Relaxed structures: Fm-3m NaI(100) on F-43m ZnTe(110)

4 cells of NaI(100) on 3 of ZnTe(110), with [001] along [001]; the film is strained by +1.1% and −4.6% in the plane and +1.1% along its normal. The learned potential PET-MAD placed the film on the substrate, for up to three pairs of terminations. DFT then relaxed up to 6 Å on each side of the interface, with the rest of the substrate held and the rest of the film rigid, and the same atoms of each slab alone.

The interface (24 I, 24 Na, 27 Te and 27 Zn atoms), relaxed in r2SCAN+rVV10:
102
Lattice="0 6.0853 0 -12.909 0 0 0 0 50.4" pbc="T T F"
Te -10.761 4.4 6.649
Te -6.458 4.4 6.649
Te -2.155 4.4 6.649
Zn -8.611 5.62 7.378
Zn -4.308 5.62 7.378
Zn -0.005 5.62 7.378
Zn -10.759 3.059 8.91
Zn -6.456 3.059 8.91
Zn -2.153 3.059 8.91
Te -8.609 1.528 9.015
Te -4.306 1.528 9.015
Te -0.003 1.528 9.015
Te -10.757 4.547 11.118
Te -6.454 4.547 11.118
Te -2.151 4.547 11.118
Zn -8.605 6.075 11.162
Zn -4.302 6.075 11.162
Zn 0.001 6.075 11.162
Te -8.606 1.521 13.285
Te -4.303 1.521 13.285
Te 0 1.521 13.285
Zn -10.758 3.043 13.285
Zn -6.455 3.043 13.285
Zn -2.151 3.043 13.285
Zn -8.606 0 15.436
Zn -4.303 0 15.436
Zn 0 0 15.436
Te -10.758 4.564 15.436
Te -6.455 4.564 15.436
Te -2.151 4.564 15.436
Te -8.606 1.521 17.588
Te -4.303 1.521 17.588
Te 0 1.521 17.588
Zn -10.758 3.043 17.588
Zn -6.455 3.043 17.588
Zn -2.151 3.043 17.588
Te -6.454 4.562 19.732
Te -2.148 4.563 19.732
Zn -12.899 6.077 19.717
Zn -8.611 6.077 19.717
Zn -4.301 6.083 19.731
Te -10.756 4.541 19.771
Te -8.585 1.539 21.863
Te -4.301 1.528 21.877
Te -0.017 1.539 21.863
Zn -6.413 3.085 21.914
Zn -2.189 3.086 21.914
Zn -10.755 3.03 21.967
Zn -8.592 5.642 23.505
Zn -0.012 5.642 23.505
Zn -4.302 5.878 23.812
Te -10.756 4.425 24.207
Te -6.43 4.418 24.15
Te -2.174 4.417 24.15
I -4.3 1.055 26.562
Na -4.3 4.095 27.361
I -10.752 1.049 27.495
Na -7.529 1.045 27.617
Na -1.067 1.046 27.618
Na -10.754 4.083 27.566
I -7.54 4.084 27.843
I -1.057 4.084 27.843
Na -10.751 1.033 30.718
I -4.297 4.067 30.719
I -7.478 1.03 30.873
Na -4.297 1.024 30.94
I -1.116 1.03 30.873
I -10.751 4.076 30.889
Na -7.544 4.072 30.911
Na -1.046 4.072 30.911
I -10.752 1.026 34.09
Na -7.525 1.026 34.09
I -4.298 1.026 34.09
Na -1.071 1.026 34.09
Na -10.752 4.069 34.09
I -7.525 4.069 34.09
Na -4.298 4.069 34.09
I -1.071 4.069 34.09
Na -10.752 1.026 37.315
I -7.525 1.026 37.315
Na -4.298 1.026 37.315
I -1.071 1.026 37.315
I -10.752 4.069 37.315
Na -7.525 4.069 37.315
I -4.298 4.069 37.315
Na -1.071 4.069 37.315
I -10.746 1.029 40.49
I -4.292 1.029 40.49
I -7.519 4.072 40.49
I -1.065 4.072 40.49
Na -7.51 1.03 40.565
Na -1.055 1.03 40.565
Na -10.737 4.073 40.565
Na -4.282 4.073 40.565
Na -10.742 1.032 43.604
Na -4.287 1.032 43.604
Na -7.514 4.075 43.604
Na -1.06 4.075 43.604
I -7.514 1.032 43.807
I -1.06 1.032 43.807
I -10.742 4.074 43.807
I -4.287 4.074 43.807

The strained slab of Fm-3m NaI(100) alone (24 I and 24 Na atoms), relaxed in r2SCAN+rVV10:
48
Lattice="0 6.0853 0 -12.909 0 0 0 0 30.24" pbc="T T F"
I -10.754 1.02 7.022
I -4.294 1.021 7.02
I -7.524 4.062 7.017
I -1.071 4.06 7.02
Na -7.521 1.019 7.21
Na -1.064 1.011 7.216
Na -10.746 4.065 7.214
Na -4.291 4.062 7.215
Na -10.748 1.019 10.242
Na -4.297 1.017 10.246
Na -7.529 4.06 10.249
Na -1.071 4.063 10.245
I -7.523 1.018 10.326
I -1.07 1.018 10.329
I -10.75 4.061 10.328
I -4.299 4.06 10.329
I -10.755 1.015 13.506
Na -7.528 1.015 13.506
I -4.301 1.015 13.506
Na -1.073 1.015 13.506
Na -10.755 4.058 13.506
I -7.528 4.058 13.506
Na -4.301 4.058 13.506
I -1.073 4.058 13.506
Na -10.755 1.015 16.731
I -7.528 1.015 16.731
Na -4.301 1.015 16.731
I -1.073 1.015 16.731
I -10.755 4.058 16.731
Na -7.528 4.058 16.731
I -4.301 4.058 16.731
Na -1.073 4.058 16.731
I -10.749 1.018 19.906
I -4.295 1.018 19.906
I -7.522 4.06 19.906
I -1.067 4.06 19.906
Na -7.512 1.019 19.982
Na -1.058 1.019 19.982
Na -10.739 4.062 19.982
Na -4.285 4.062 19.982
Na -10.744 1.021 23.02
Na -4.29 1.021 23.02
Na -7.517 4.064 23.02
Na -1.063 4.064 23.02
I -7.517 1.02 23.223
I -1.063 1.02 23.223
I -10.745 4.063 23.223
I -4.29 4.063 23.223
